Relaxed structures: Fm-3m SrF2(110) on I-42d MgGeP2(100)

5 cells of SrF2(110) on 2 of MgGeP2(100), with [001] along [010]; the film is strained by +3.7% and −0.5% in the plane and −1.4% along its normal. The learned potential PET-MAD placed the film on the substrate, for up to three pairs of terminations. DFT then relaxed up to 6 Å on each side of the interface, with the rest of the substrate held and the rest of the film rigid, and the same atoms of each slab alone.

The strained slab of Fm-3m SrF2(110) alone (90 F and 45 Sr atoms), relaxed in r2SCAN+rVV10:
135
Lattice="5.7457 0 0 0 21.1756 0 0 0 30.24" pbc="T T F"
F 1.166 2.271 7.106
F 3.814 2.271 7.104
F 1.167 6.505 7.106
F 3.814 6.507 7.106
F 1.167 10.74 7.106
F 3.814 10.742 7.103
F 1.168 14.976 7.107
F 3.814 14.977 7.105
F 1.166 19.211 7.106
F 3.815 19.212 7.104
Sr 2.489 0.154 7.226
Sr 2.488 4.389 7.226
Sr 2.489 8.624 7.226
Sr 2.49 12.859 7.226
Sr 2.489 17.095 7.226
Sr 5.362 2.272 9.015
Sr 5.362 6.508 9.015
Sr 5.362 10.743 9.015
Sr 5.363 14.978 9.015
Sr 5.363 19.213 9.015
F 1.024 0.155 9.104
F 3.955 0.154 9.102
F 1.023 4.391 9.105
F 3.955 4.39 9.103
F 1.024 8.624 9.103
F 3.954 8.625 9.103
F 1.025 12.861 9.103
F 3.955 12.859 9.102
F 1.025 17.095 9.103
F 3.954 17.095 9.103
Sr 2.49 0.156 11.116
F 1.072 2.273 11.081
F 3.906 2.274 11.081
Sr 2.49 4.391 11.116
F 1.073 6.508 11.081
F 3.907 6.508 11.081
Sr 2.489 8.626 11.116
F 1.074 10.742 11.08
F 3.907 10.744 11.081
Sr 2.491 12.861 11.116
F 1.073 14.979 11.081
F 3.906 14.979 11.081
Sr 2.49 17.096 11.116
F 1.073 19.214 11.081
F 3.907 19.214 11.082
F 1.031 0.157 13.108
F 3.947 0.156 13.108
Sr 5.363 2.274 13.108
F 1.031 4.392 13.108
F 3.947 4.391 13.108
Sr 5.363 6.509 13.108
F 1.031 8.628 13.108
F 3.947 8.626 13.108
Sr 5.363 10.744 13.108
F 1.031 12.863 13.108
F 3.947 12.861 13.108
Sr 5.363 14.979 13.108
F 1.031 17.098 13.108
F 3.947 17.096 13.108
Sr 5.363 19.215 13.108
Sr 2.49 0.157 15.122
F 1.075 2.273 15.121
F 3.904 2.275 15.121
Sr 2.49 4.392 15.122
F 1.075 6.508 15.121
F 3.904 6.51 15.121
Sr 2.49 8.627 15.122
F 1.075 10.744 15.121
F 3.904 10.745 15.121
Sr 2.49 12.862 15.122
F 1.075 14.979 15.121
F 3.904 14.98 15.121
Sr 2.49 17.097 15.122
F 1.075 19.214 15.121
F 3.904 19.215 15.121
F 1.031 0.157 17.135
F 3.947 0.156 17.135
Sr 5.363 2.274 17.135
F 1.031 4.392 17.135
F 3.947 4.391 17.135
Sr 5.363 6.509 17.135
F 1.031 8.628 17.135
F 3.947 8.626 17.135
Sr 5.363 10.744 17.135
F 1.031 12.863 17.135
F 3.947 12.861 17.135
Sr 5.363 14.979 17.135
F 1.031 17.098 17.135
F 3.947 17.096 17.135
Sr 5.363 19.215 17.135
Sr 2.49 0.159 19.128
Sr 2.49 4.394 19.128
Sr 2.49 8.629 19.128
Sr 2.49 12.864 19.128
Sr 2.49 17.099 19.128
F 1.075 2.273 19.165
F 3.91 2.273 19.164
F 1.075 6.508 19.165
F 3.91 6.508 19.164
F 1.075 10.743 19.165
F 3.91 10.743 19.164
F 1.075 14.978 19.165
F 3.91 14.978 19.164
F 1.075 19.213 19.165
F 3.91 19.213 19.164
F 1.022 0.155 21.139
F 3.953 0.153 21.14
F 1.022 4.39 21.139
F 3.953 4.388 21.14
F 1.022 8.625 21.139
F 3.953 8.623 21.14
F 1.022 12.86 21.139
F 3.953 12.858 21.14
F 1.022 17.096 21.139
F 3.953 17.094 21.14
Sr 5.362 2.271 21.224
Sr 5.362 6.506 21.224
Sr 5.362 10.741 21.224
Sr 5.362 14.976 21.224
Sr 5.362 19.212 21.224
Sr 2.488 0.152 23.017
Sr 2.488 4.387 23.017
Sr 2.488 8.622 23.017
Sr 2.488 12.857 23.017
Sr 2.488 17.092 23.017
F 1.167 2.271 23.136
F 3.814 2.27 23.137
F 1.167 6.506 23.136
F 3.814 6.505 23.137
F 1.167 10.741 23.136
F 3.814 10.74 23.137
F 1.167 14.976 23.136
F 3.814 14.975 23.137
F 1.167 19.211 23.136
F 3.814 19.21 23.137

The interface (90 F, 28 Ge, 28 Mg, 56 P and 45 Sr atoms), relaxed in r2SCAN+rVV10:
247
Lattice="5.7457 0 0 0 21.1756 0 0 0 53.76" pbc="T T F"
P 3.9 5.692 7.347
P 3.9 16.28 7.347
P 2.239 4.255 7.527
P 2.239 14.843 7.527
Ge 3.332 2.536 8.784
Ge 0.035 5.057 8.839
Ge 3.332 13.123 8.784
Ge 0.035 15.645 8.839
Mg 3.176 7.465 8.975
Mg 3.176 18.053 8.975
Mg 5.265 0.74 9.196
Mg 5.265 11.328 9.196
P 1.728 1.377 10.139
P 1.16 6.672 10.146
P 1.728 11.964 10.139
P 1.16 17.259 10.146
P 4.499 3.845 10.338
P 4.499 14.432 10.338
P 4.306 9.283 10.357
P 4.306 19.871 10.357
Mg 2.848 5.29 11.647
Mg 2.848 15.877 11.647
Ge 2.838 -0.002 11.659
Ge 0.003 7.956 11.682
Ge 2.838 10.586 11.659
Ge 0.003 18.544 11.682
Mg 0.169 2.516 11.81
Mg 0.169 13.104 11.81
P 1.436 9.264 12.948
P 1.436 19.852 12.948
P 4.136 1.323 13.122
P 4.483 6.617 13.122
P 4.136 11.911 13.122
P 4.483 17.205 13.122
P 1.436 3.97 13.295
P 1.436 14.558 13.295
Mg 0 0 14.558
Ge 2.873 2.647 14.558
Ge 0 5.294 14.558
Mg 2.873 7.941 14.558
Mg 0 10.588 14.558
Ge 2.873 13.235 14.558
Ge 0 15.882 14.558
Mg 2.873 18.529 14.558
P 4.309 3.97 15.821
P 4.309 14.558 15.821
P 1.61 1.323 15.995
P 1.263 6.617 15.995
P 1.61 11.911 15.995
P 1.263 17.205 15.995
P 4.309 9.264 16.168
P 4.309 19.852 16.168
Ge 2.873 0 17.431
Mg 0 2.647 17.431
Mg 2.873 5.294 17.431
Ge 0 7.941 17.431
Ge 2.873 10.588 17.431
Mg 0 13.235 17.431
Mg 2.873 15.882 17.431
Ge 0 18.529 17.431
P 1.436 9.264 18.694
P 1.436 19.852 18.694
P 4.136 1.323 18.867
P 4.483 6.617 18.867
P 4.136 11.911 18.867
P 4.483 17.205 18.867
P 1.436 3.97 19.041
P 1.436 14.558 19.041
Mg 0 0 20.304
Ge 2.873 2.647 20.304
Ge 0 5.294 20.304
Mg 2.873 7.941 20.304
Mg 0 10.588 20.304
Ge 2.873 13.235 20.304
Ge 0 15.882 20.304
Mg 2.873 18.529 20.304
P 4.309 3.97 21.567
P 4.309 14.558 21.567
P 1.61 1.323 21.74
P 1.263 6.617 21.74
P 1.61 11.911 21.74
P 1.263 17.205 21.74
P 4.297 9.29 21.918
P 4.303 19.873 21.922
Mg 5.549 2.478 23.068
Mg 5.553 13.07 23.074
Mg 2.859 5.247 23.216
Ge 5.727 7.971 23.173
Ge 2.891 10.584 23.227
Mg 2.888 15.87 23.216
Ge 5.734 18.556 23.181
Ge 2.895 21.17 23.226
P 1.261 3.777 24.529
P 1.397 9.306 24.522
P 1.259 14.421 24.494
P 1.413 19.884 24.518
P 4.561 6.636 24.64
P 4.572 17.242 24.675
P 4.017 1.35 24.751
P 4.021 11.93 24.753
Mg 0.448 0.706 25.786
Mg 0.436 11.291 25.84
Mg 2.625 7.537 25.853
Mg 2.622 18.124 25.888
Ge 5.715 5.066 25.959
Ge 2.402 13.114 26.047
Ge 5.736 15.66 25.982
Ge 2.423 2.507 26.113
P 3.568 4.301 27.291
P 3.56 14.829 27.307
P 1.861 5.725 27.38
P 1.891 16.28 27.415
F 0.691 2.741 30.341
F 0.695 11.218 30.272
F 3.381 11.221 30.334
F 0.684 19.727 30.302
F 3.37 19.709 30.306
F 3.361 2.728 30.416
F 0.715 7.04 30.418
F 3.398 7.038 30.372
F 0.679 15.441 30.42
Sr 2.041 0.656 30.491
Sr 2.048 4.881 30.471
Sr 2.05 9.108 30.516
Sr 2.055 13.372 30.451
F 3.351 15.489 30.475
Sr 2.02 17.569 30.479
Sr 4.923 2.765 32.283
Sr 4.918 6.999 32.295
Sr 4.925 11.242 32.264
Sr 4.915 15.467 32.312
Sr 4.908 19.704 32.263
F 0.58 0.639 32.368
F 3.508 0.627 32.371
F 0.581 4.875 32.371
F 3.517 4.889 32.372
F 0.583 9.144 32.383
F 3.517 9.129 32.384
F 0.596 13.325 32.355
F 3.511 13.333 32.359
F 0.567 17.603 32.373
F 3.501 17.614 32.373
F 3.463 2.762 34.348
F 3.468 11.237 34.346
F 0.627 19.708 34.343
Sr 2.046 0.644 34.379
F 0.636 2.762 34.352
Sr 2.048 4.881 34.374
F 0.635 7.004 34.352
F 3.458 7.003 34.357
Sr 2.049 9.124 34.386
F 0.633 11.239 34.351
Sr 2.049 13.347 34.372
F 0.637 15.467 34.356
F 3.456 15.47 34.359
Sr 2.045 17.595 34.376
F 3.461 19.708 34.352
F 0.589 0.649 36.365
F 3.505 0.647 36.365
Sr 4.921 2.766 36.366
F 0.589 4.884 36.365
F 3.505 4.882 36.365
Sr 4.921 7.001 36.366
F 0.589 9.119 36.365
F 3.505 9.118 36.365
Sr 4.921 11.236 36.366
F 0.589 13.354 36.365
F 3.505 13.353 36.365
Sr 4.921 15.471 36.366
F 0.589 17.589 36.365
F 3.505 17.588 36.365
Sr 4.921 19.706 36.366
Sr 2.048 0.648 38.379
F 0.632 2.765 38.379
F 3.462 2.767 38.379
Sr 2.048 4.883 38.379
F 0.632 7 38.379
F 3.462 7.002 38.379
Sr 2.048 9.118 38.379
F 0.632 11.235 38.379
F 3.462 11.237 38.379
Sr 2.048 13.354 38.379
F 0.632 15.47 38.379
F 3.462 15.472 38.379
Sr 2.048 17.589 38.379
F 0.632 19.705 38.379
F 3.462 19.707 38.379
F 0.589 0.649 40.392
F 3.505 0.647 40.392
Sr 4.921 2.766 40.393
F 0.589 4.884 40.392
F 3.505 4.882 40.392
Sr 4.921 7.001 40.393
F 0.589 9.119 40.392
F 3.505 9.118 40.392
Sr 4.921 11.236 40.393
F 0.589 13.354 40.392
F 3.505 13.353 40.392
Sr 4.921 15.471 40.393
F 0.589 17.589 40.392
F 3.505 17.588 40.392
Sr 4.921 19.706 40.393
Sr 2.048 0.65 42.385
F 0.632 2.764 42.422
F 3.467 2.764 42.422
Sr 2.048 4.885 42.385
F 0.632 7 42.422
F 3.467 6.999 42.422
Sr 2.048 9.12 42.385
F 0.632 11.235 42.422
F 3.467 11.234 42.422
Sr 2.048 13.356 42.385
F 0.632 15.47 42.422
F 3.467 15.47 42.422
Sr 2.048 17.591 42.385
F 0.632 19.705 42.422
F 3.467 19.705 42.422
F 0.58 0.647 44.397
F 3.51 0.645 44.397
F 0.58 4.882 44.397
F 3.51 4.88 44.397
F 0.58 9.117 44.397
F 3.51 9.115 44.397
F 0.58 13.352 44.397
F 3.51 13.35 44.397
F 0.58 17.587 44.397
F 3.51 17.585 44.397
Sr 4.919 2.763 44.481
Sr 4.919 6.998 44.481
Sr 4.919 11.233 44.481
Sr 4.919 15.468 44.481
Sr 4.919 19.703 44.481
Sr 2.046 0.643 46.275
Sr 2.046 4.878 46.275
Sr 2.046 9.114 46.275
Sr 2.046 13.349 46.275
Sr 2.046 17.584 46.275
F 0.725 2.762 46.394
F 3.372 2.761 46.394
F 0.725 6.997 46.394
F 3.372 6.997 46.394
F 0.725 11.232 46.394
F 3.372 11.232 46.394
F 0.725 15.467 46.394
F 3.372 15.467 46.394
F 0.725 19.703 46.394
F 3.372 19.702 46.394
